Relaxed crystal structures

Si2O3F2 (P6mm), relaxed in r2SCAN:
{"group": "P6mm", "cell": {"a": 5.29, "c": 4.794}, "sites": [["Si", "2b", "1/3", "2/3", 0], ["O", "3c", 0.5, 0, 0.1034], ["F", "2b", "1/3", "2/3", 0.6698]]}

H2Si2O3 (P321), relaxed in r2SCAN:
{"group": "P321", "cell": {"a": 5.064, "c": 4.819}, "sites": [["Si", "2d", "1/3", "2/3", 0.1126], ["O", "3e", 0.4149, 0, 0], ["H", "2d", "1/3", "2/3", 0.4173]]}
